Relaxed surfaces of SbAlB2O6 (C2/c)

Miller indices refer to the conventional cell with roughly a = 8.9 Å, b = 8.2 Å, c = 4.8 Å, beta = 107.5°. A slab's termination, or an adsorbate's site, needn't be the most stable one. Unless it was free, the lattice is the bulk crystal's, which may come from another functional.

A (11-1) slab (6 Al, 12 B, 36 O and 6 Sb atoms), relaxed in r2SCAN+rVV10:
60
Lattice="6.0973 0 0 -0.6411 6.9984 0 0 0 26.1516" pbc="T T F"
Sb 2.411 2.224 7.34
O 0.33 3.209 7.338
O 2.89 0.294 7.558
B 5.546 2.313 7.919
O 5.858 1.033 8.058
O 2.53 4.37 8.222
O 4.299 2.84 8.364
Al 0.647 4.522 8.528
O 4.958 5.181 8.498
B 3.858 4.319 8.803
B 2.219 6.798 8.82
O 0.965 6.193 9.237
O 2.093 1.947 9.405
Al 5.121 6.813 9.376
O 3.273 6.784 9.687
O 0.335 3.435 9.959
B 1.032 2.265 10.362
O 3.705 4.225 10.351
O 0.24 1.096 10.714
Sb 3.833 2.154 10.754
Sb 1.44 5.089 11.348
O 5.375 5.727 11.31
O 1.901 2.659 11.675
B 4.396 4.713 11.674
O 4.782 3.466 12.27
O 1.598 6.973 12.276
Al 0.278 0.233 12.398
O 3.367 5.372 12.635
O 4.56 0.738 12.734
B 2.86 6.817 13.02
B 1.603 2.7 13.132
O 0.545 1.78 13.418
O 1.097 4.145 13.516
Al 4.827 2.286 13.754
O 2.865 2.544 13.875
O -0.318 6.051 13.882
B 0.068 4.804 14.477
O 2.563 6.858 14.477
O 5.186 3.79 14.842
Sb 3.024 4.428 14.804
Sb 1.272 0.365 15.397
O 4.865 1.423 15.438
B 4.073 0.254 15.79
O 0.758 5.292 15.8
O 4.128 6.082 16.193
O 1.19 2.733 16.464
O 3.012 0.572 16.746
Al 5.44 2.704 16.775
O 3.498 3.324 16.915
B 2.245 2.719 17.332
B 0.606 5.198 17.349
Al 3.816 4.995 17.624
O 5.603 4.336 17.653
O 0.164 6.677 17.788
O 1.933 5.147 17.929
O 5.344 1.486 18.094
B 5.656 0.205 18.233
O 2.215 2.224 18.593
Sb 2.694 0.295 18.812
O 4.134 6.309 18.814

A (22-1) slab (8 Al, 16 B, 48 O and 8 Sb atoms), relaxed in r2SCAN+rVV10 with the first 36 atoms held:
80
Lattice="6.0973 0 0 -1.6336 10.3711 0 0 0 24.8444" pbc="T T F"
O 1.158 4.805 10.344
O 4.282 9.381 10.338
B 1.649 3.303 10.548
Sb 0.469 8.586 10.741
O 2.207 0.524 10.817
Al 0.321 0.742 10.887
O 4.553 1.358 10.89
B 0.111 5.726 10.931
B 3.36 8.594 11.133
O 0.551 2.591 11.173
Al 4.784 3.207 11.176
O 2.897 3.425 11.246
Sb 3.002 5.734 11.322
B 3.456 0.646 11.515
O 5.286 4.939 11.725
O 2.313 9.515 11.719
O 0.878 6.686 11.944
O 3.875 7.713 12.142
O 0.237 0.185 12.702
O 3.234 1.212 12.901
O 4.923 2.959 13.119
O 0.166 8.754 13.125
B 0.656 7.252 13.329
Sb 1.11 2.164 13.522
O 1.215 4.473 13.598
Al -0.672 4.691 13.668
O 3.561 5.307 13.671
B -0.881 9.675 13.712
B 4.001 2.172 13.914
O -0.441 6.54 13.954
Al 3.792 7.156 13.957
O 1.905 7.374 14.027
Sb 2.01 9.683 14.104
B 2.463 4.595 14.296
O 2.954 3.093 14.5
O 4.294 8.888 14.506
O 3.791 3.996 7.212
O 0.417 2.581 7.257
O 2.204 0.949 7.637
Sb 1.468 4.561 7.766
O -0.554 5.486 7.76
Sb 4.55 2.255 7.858
O 1.586 6.932 8.042
B 0.995 10.057 7.99
O 4.017 7.763 8.089
B 1.167 1.755 8.226
O -0.065 9.09 8.15
O 2.311 9.786 8.17
B 4.395 4.781 8.285
Al -0.241 7.169 8.268
Al 4.064 9.527 8.538
B 2.874 7.057 8.673
O 0.219 0.908 8.949
O 3.345 5.618 8.928
O 1.808 2.861 9.113
O 4.836 3.681 9.302
O -0.437 6.66 10.007
O 2.603 7.687 10.1
O 1.509 0.211 14.744
O 4.549 1.238 14.837
O 5.374 4.217 15.542
O 2.304 5.037 15.731
O 0.767 2.28 15.917
O 3.893 6.99 15.896
B 1.238 0.842 16.171
Al 4.512 8.742 16.307
Al 4.354 0.729 16.576
B -0.283 3.117 16.559
B 2.945 6.143 16.619
O 0.168 8.483 16.675
O 2.543 9.179 16.694
O 0.095 0.135 16.756
O 2.527 0.966 16.802
B 1.484 8.212 16.855
Sb -0.438 5.643 16.986
O 4.666 2.412 17.084
Sb 2.644 3.337 17.079
O 1.908 6.949 17.208
O 0.321 3.902 17.633
O 3.696 5.317 17.587

A (31-1) slab (8 Al, 16 B, 48 O and 8 Sb atoms), relaxed in r2SCAN+rVV10:
80
Lattice="7.0277 0 0 -2.3866 9.4174 0 0 0 26.0211" pbc="T T F"
O 1.144 7.681 7.04
Sb -0.076 6.162 7.234
O -1.674 7.247 7.277
O 3.678 1.411 7.83
B 1.147 7.982 8.431
Sb -2.104 8.815 8.353
B 2.53 1.078 8.455
O -0.019 9.093 8.728
O 4.035 4.008 8.761
O 1.51 1.879 8.86
O 3.277 6.181 8.927
Al 4.492 2.393 8.969
O 0.508 6.737 9.073
O 2.362 8.37 9.088
B 3.082 4.861 9.161
O 6.055 2.062 9.795
O 1.861 4.454 9.796
B 3.101 7.285 9.776
Al 0.621 2.954 10.031
O 4.56 7.864 10.126
O 3.891 1.779 10.555
O -0.407 4.524 10.642
Al 0.795 5.881 10.718
O 2.396 6.967 10.986
B 5.298 1.764 11.091
O -0.365 7.174 11.496
B -1.591 7.977 11.462
O -1.103 9.37 11.511
O 4.406 5.192 11.62
Sb 1.101 8.891 11.556
O 0.992 2.31 11.675
B 5.642 4.516 11.695
O 5.534 0.575 11.817
O 5.346 2.991 11.964
Sb 2.998 3.247 11.971
B 1.242 1.084 12.418
O 1.573 5.323 12.431
Al 3.195 6.309 12.535
O 4.533 7.684 12.6
O 2.756 1.293 12.937
O -0.713 4.884 13.084
O 2.151 7.91 13.421
Al 3.488 9.285 13.486
O 0.47 0.854 13.59
B 0.801 5.093 13.603
Sb 6.072 2.93 14.05
O 3.724 3.186 14.058
O 3.536 5.602 14.204
B 3.428 1.661 14.326
O 1.05 3.868 14.346
O 4.664 0.985 14.401
O 0.759 6.225 14.51
Sb -1.445 6.703 14.465
O 0.021 8.421 14.525
B 1.247 7.617 14.559
B 3.772 4.413 14.931
O 4.287 8.628 15.036
Al 1.248 0.296 15.303
O 2.45 1.653 15.379
O 5.179 4.398 15.467
O 2.123 7.731 15.895
Al 1.421 3.223 15.99
O 0.181 1.723 16.225
O 3.015 4.115 16.226
B 3.583 8.31 16.245
B 5.989 1.316 16.86
O 4.322 7.225 16.933
O -0.852 8.857 16.948
Al 4.578 3.784 17.052
O 3.407 9.413 17.095
O 0.533 4.298 17.162
O 5.035 2.169 17.26
O -0.325 6.502 17.293
B -0.487 5.099 17.566
B -1.491 7.612 17.59
Sb 1.76 6.78 17.668
O 5.393 4.766 18.192
O 1.33 8.348 18.745
Sb 2.118 0.015 18.787
O -1.488 7.914 18.981

A (021) slab (8 Al, 16 B, 48 O and 8 Sb atoms), relaxed in r2SCAN+rVV10 with the first 28 atoms held:
80
Lattice="7.0277 0 0 3.155 7.9775 0 0 0 27.0379" pbc="T T F"
O 7.396 3.981 11.28
Sb 2.258 1.476 11.623
Al 2.999 7.522 11.788
O 3.076 3.728 11.874
O 4.508 1.471 12.027
Al 7.74 5.654 12.114
Sb 5.325 3.723 12.279
O 7.216 1.218 12.621
O 8.471 7.328 12.835
O 4.219 6.609 12.923
B 4.518 0.506 13.193
B 2.67 3.742 13.414
O 6.176 7.968 13.36
O 6.42 5.573 13.457
O 8.748 4.824 13.581
B 5.47 6.656 13.624
O 1.964 2.429 13.678
B 7.495 1.914 13.845
O 3.921 3.789 14.115
O 6.697 3.07 14.203
O 4.797 1.202 14.417
Sb 2.815 6.674 14.759
Al 7.428 4.744 14.924
O 0.478 0.949 15.011
O 5.064 6.67 15.164
Al 5.141 2.875 15.25
Sb 2.727 0.944 15.415
O 7.772 6.417 15.758
O 4.099 0.097 7.568
B 4.749 1.399 7.593
O 3.93 2.521 7.581
O 6.062 1.44 7.732
O 1.864 0.854 7.953
B 5.976 7.875 8.079
Sb 4.896 4.631 8.318
O 3.098 6.896 8.318
Al 7.242 0.634 8.82
Al 2.579 2.387 8.802
O 5.74 6.709 8.779
O 6.713 4.16 8.894
Sb 8.435 6.385 9.047
O 2.831 4.072 9.435
O 0.887 2.234 9.629
O 3.646 1.366 9.862
B 6.968 3.309 10.031
O 5.831 0.303 10.257
O 5.59 2.688 10.344
B 5.387 6.617 10.314
O 4.603 5.223 10.383
B 4.92 1.414 10.55
O 4.414 7.673 10.551
B 3.129 4.691 10.711
O 9.34 5.856 11.03
O 6.599 6.586 10.996
O 1.541 3.811 16.042
O 5.828 4.542 16.008
B 5.011 5.707 16.327
B 7.092 1.006 16.488
O 3.727 2.725 16.487
B 2.753 3.78 16.724
O 3.537 5.174 16.655
O 9.578 7.71 16.694
O 6.182 2.117 16.781
B 8.2 7.089 17.007
O 1.34 1.055 17.176
O 4.098 0.187 17.409
O 5.309 6.326 17.603
Sb 6.733 4.013 17.99
O 8.455 6.237 18.144
Al 2.406 0.033 18.236
Al 4.771 1.787 18.218
O 2.4 3.689 18.259
O 5.043 3.501 18.72
Sb 3.244 5.766 18.72
B 2.164 2.523 18.959
O 3.121 1.566 19.085
O 5.951 0.98 19.306
B 7.263 1.021 19.445
O 7.914 2.323 19.47
O 4.21 7.876 19.457
